Relaxed structures from a DFT study of the etch step CH3Cl(g) → CH3 (on 1 O) + Cl (on 1 Hf) (CH3Cl breaking its C-Cl bond) on bare amorphous HfO2

They can include metastable forms and reference structures, such as a clean host or a free molecule. Learned potentials proposed many of the starting structures, and made any amorphous part.

A slab (CClH9Hf28O59), relaxed in r2SCAN+rVV10 with the first 49 atoms held:
98
Lattice="11.0452 0 0 -0.3012 10.8186 0 0 0 27.5" pbc="T T F"
H 3.936 6.808 6
O 4.147 7.473 6.655
H 0.503 1.544 7.021
H 2.618 3.776 7.005
O 1.034 0.885 7.479
O 1.971 3.436 7.627
H 6.892 8.544 7.691
O 1.544 9.102 7.869
O 9.528 8.735 8.066
Hf 3.057 7.979 8.209
H 4.377 10.627 8.22
O 2.018 6.307 8.3
O 4.565 9.685 8.312
O 6.901 8.257 8.61
Hf -0.088 9.996 8.559
O 10.165 4.413 8.75
Hf 2.333 1.742 8.914
O 4.261 1.958 8.916
Hf 1.026 4.792 8.981
H 6.879 6.044 8.958
O 9.872 0.572 9.287
O 6.962 5.309 9.578
O 7.571 2.533 9.751
Hf 8.725 8.243 9.782
O 1.72 0.124 9.932
Hf 5.617 9.168 10.042
O 1.548 3.061 10.13
Hf 8.717 4.309 10.109
O 3.958 7.954 10.117
Hf 5.618 2.347 10.356
O 9.403 6.454 10.389
O 10.53 9.066 10.431
O 5.564 0.263 10.567
Hf 8.797 1.012 10.78
O 7.66 9.826 10.836
O 0.983 5.385 10.872
O 5.046 4.194 10.951
O 6.887 7.56 10.973
O 9.74 2.813 11.215
Hf 6.206 5.764 11.69
O 1.466 8.172 11.661
Hf 0.733 10.249 11.7
Hf -0.152 6.857 11.828
Hf 0.517 3.438 11.92
O 7.726 4.499 11.956
O 4.279 2.079 12.061
O 6.846 1.814 12.203
Hf 3.387 7.977 12.179
O 5.192 9.052 12.168
O 9.949 0.185 12.29
O 4.151 6.13 12.332
O 0.995 1.498 12.38
O 2.825 10.185 12.5
Hf 5.108 0.282 12.63
O 10.301 5.054 12.602
Hf 3.988 3.958 12.732
O 9.42 8.085 12.846
Hf 7.379 8.724 12.751
O 2.014 4.154 13.168
O 6.754 6.895 13.414
Hf 7.423 3.097 13.642
O 5.737 4.431 13.635
O 6.662 10.444 13.578
O 0.476 9.926 13.766
O 0.489 6.823 13.927
Hf 10.748 1.04 14.03
O -0.073 3.132 14.182
O 3.052 8.129 14.271
O 8.751 1.661 14.408
O 4.44 0.282 14.509
O 3.78 2.922 14.55
Hf 10.338 5.13 14.589
O 8.359 4.701 14.7
Hf 10.238 8.571 14.798
O 7.915 8.668 14.941
Hf 2.317 10.169 14.893
Hf 1.909 3.322 15.036
O 1.538 1.276 15.124
O 6.284 2.475 15.195
Hf 7.539 6.524 15.204
Hf 7.635 10.781 15.271
O 3.367 5.265 15.443
Hf 2.001 6.81 15.357
O 9.669 10.448 15.447
O 9.547 6.778 15.637
Hf 5.064 4.165 15.773
O 0.875 4.963 15.839
O 0.98 8.524 15.9
Hf 4.912 1.076 16.309
O 6.228 5.72 16.351
O 6.622 0.139 16.692
O 3.092 10.626 16.676
O 4.485 2.859 17.135
Cl 2.96 7.052 17.829
H 2.394 9.324 18.151
H 1.066 8.21 18.648
C 2.129 8.415 18.689
H 2.516 8.387 19.702

A slab (CClH9Hf28O59), relaxed in r2SCAN+rVV10 with the first 49 atoms held:
98
Lattice="11.0452 0 0 -0.3012 10.8186 0 0 0 27.5" pbc="T T F"
H 3.936 6.808 6
O 4.147 7.473 6.655
H 0.503 1.544 7.021
H 2.618 3.776 7.005
O 1.034 0.885 7.479
O 1.971 3.436 7.627
H 6.892 8.544 7.691
O 1.544 9.102 7.869
O 9.528 8.735 8.066
Hf 3.057 7.979 8.209
H 4.377 10.627 8.22
O 2.018 6.307 8.3
O 4.565 9.685 8.312
O 6.901 8.257 8.61
Hf -0.088 9.996 8.559
O 10.165 4.413 8.75
Hf 2.333 1.742 8.914
O 4.261 1.958 8.916
Hf 1.026 4.792 8.981
H 6.879 6.044 8.958
O 9.872 0.572 9.287
O 6.962 5.309 9.578
O 7.571 2.533 9.751
Hf 8.725 8.243 9.782
O 1.72 0.124 9.932
Hf 5.617 9.168 10.042
O 1.548 3.061 10.13
Hf 8.717 4.309 10.109
O 3.958 7.954 10.117
Hf 5.618 2.347 10.356
O 9.403 6.454 10.389
O 10.53 9.066 10.431
O 5.564 0.263 10.567
Hf 8.797 1.012 10.78
O 7.66 9.826 10.836
O 0.983 5.385 10.872
O 5.046 4.194 10.951
O 6.887 7.56 10.973
O 9.74 2.813 11.215
Hf 6.206 5.764 11.69
O 1.466 8.172 11.661
Hf 0.733 10.249 11.7
Hf -0.152 6.857 11.828
Hf 0.517 3.438 11.92
O 7.726 4.499 11.956
O 4.279 2.079 12.061
O 6.846 1.814 12.203
Hf 3.387 7.977 12.179
O 5.192 9.052 12.168
O 9.944 0.168 12.291
O 4.134 6.124 12.341
O 0.981 1.492 12.369
O 2.828 10.197 12.508
Hf 5.127 0.284 12.627
O 10.295 5.045 12.59
Hf 3.969 3.952 12.745
Hf 7.384 8.719 12.75
O 9.418 8.076 12.851
O 1.997 4.153 13.203
O 6.748 6.897 13.417
O 6.667 10.433 13.583
Hf 7.405 3.095 13.655
O 5.718 4.435 13.65
O 0.482 9.894 13.769
O 0.49 6.83 13.886
Hf 10.739 1.023 14.016
O -0.085 3.111 14.207
O 3.064 8.151 14.253
O 8.746 1.648 14.403
O 4.455 0.333 14.498
O 3.743 2.988 14.614
Hf 10.33 5.115 14.568
O 8.356 4.688 14.694
Hf 10.248 8.56 14.806
O 7.937 8.664 14.945
Hf 2.36 10.184 14.863
O 1.546 1.225 15.069
Hf 1.859 3.266 15.117
O 6.27 2.472 15.19
Hf 7.55 6.518 15.201
Hf 1.982 6.805 15.288
Hf 7.649 10.768 15.274
O 9.69 10.444 15.467
O 3.412 5.39 15.629
O 9.557 6.762 15.616
Hf 5.049 4.205 15.824
O 0.88 5.019 15.785
O 1.001 8.447 15.937
Hf 4.954 1.096 16.317
O 6.28 5.715 16.379
O 3.117 10.647 16.649
O 6.652 0.136 16.698
O 4.562 2.86 17.182
H 0.189 0.643 17.589
Cl 1.011 2.859 17.684
H 1.955 0.682 17.876
C 0.993 1.109 18.149
H 0.807 1.097 19.218

A slab (CClH9Hf28O59), relaxed in r2SCAN+rVV10 with the first 49 atoms held:
98
Lattice="11.0452 0 0 -0.3012 10.8186 0 0 0 27.5" pbc="T T F"
H 3.936 6.808 6
O 4.147 7.473 6.655
H 0.503 1.544 7.021
H 2.618 3.776 7.005
O 1.034 0.885 7.479
O 1.971 3.436 7.627
H 6.892 8.544 7.691
O 1.544 9.102 7.869
O 9.528 8.735 8.066
Hf 3.057 7.979 8.209
H 4.377 10.627 8.22
O 2.018 6.307 8.3
O 4.565 9.685 8.312
O 6.901 8.257 8.61
Hf -0.088 9.996 8.559
O 10.165 4.413 8.75
Hf 2.333 1.742 8.914
O 4.261 1.958 8.916
Hf 1.026 4.792 8.981
H 6.879 6.044 8.958
O 9.872 0.572 9.287
O 6.962 5.309 9.578
O 7.571 2.533 9.751
Hf 8.725 8.243 9.782
O 1.72 0.124 9.932
Hf 5.617 9.168 10.042
O 1.548 3.061 10.13
Hf 8.717 4.309 10.109
O 3.958 7.954 10.117
Hf 5.618 2.347 10.356
O 9.403 6.454 10.389
O 10.53 9.066 10.431
O 5.564 0.263 10.567
Hf 8.797 1.012 10.78
O 7.66 9.826 10.836
O 0.983 5.385 10.872
O 5.046 4.194 10.951
O 6.887 7.56 10.973
O 9.74 2.813 11.215
Hf 6.206 5.764 11.69
O 1.466 8.172 11.661
Hf 0.733 10.249 11.7
Hf -0.152 6.857 11.828
Hf 0.517 3.438 11.92
O 7.726 4.499 11.956
O 4.279 2.079 12.061
O 6.846 1.814 12.203
Hf 3.387 7.977 12.179
O 5.192 9.052 12.168
O 9.946 0.167 12.288
O 4.133 6.122 12.345
O 0.982 1.493 12.368
O 2.831 10.195 12.496
Hf 5.116 0.28 12.629
O 10.293 5.044 12.589
Hf 3.974 3.949 12.744
Hf 7.382 8.721 12.75
O 9.418 8.076 12.856
O 2.004 4.159 13.2
O 6.747 6.898 13.414
O 5.719 4.439 13.649
O 6.663 10.434 13.583
Hf 7.409 3.092 13.651
O 0.484 9.893 13.772
O 0.493 6.82 13.883
Hf 10.734 1.02 14.016
O 10.957 3.112 14.201
O 3.068 8.151 14.256
O 8.745 1.648 14.402
O 4.449 0.335 14.503
O 3.748 2.989 14.631
Hf 10.326 5.114 14.568
O 8.354 4.691 14.697
Hf 10.249 8.564 14.807
O 7.927 8.664 14.946
Hf 2.357 10.195 14.892
O 1.536 1.232 15.064
Hf 1.858 3.271 15.106
O 6.272 2.471 15.179
Hf 7.553 6.528 15.198
Hf 1.985 6.804 15.276
Hf 7.64 10.771 15.275
O 9.679 10.44 15.451
O 9.559 6.764 15.617
O 3.402 5.38 15.67
Hf 5.067 4.216 15.817
O 0.867 5.002 15.801
O 1.003 8.43 15.939
Hf 4.945 1.111 16.326
O 6.278 5.736 16.379
O 6.633 0.137 16.694
O 3.106 10.672 16.658
O 4.644 2.896 17.213
Cl 1.503 2.559 17.689
H 1.469 4.844 18.272
H 3.047 4.038 18.638
C 1.964 3.976 18.697
H 1.618 3.764 19.703
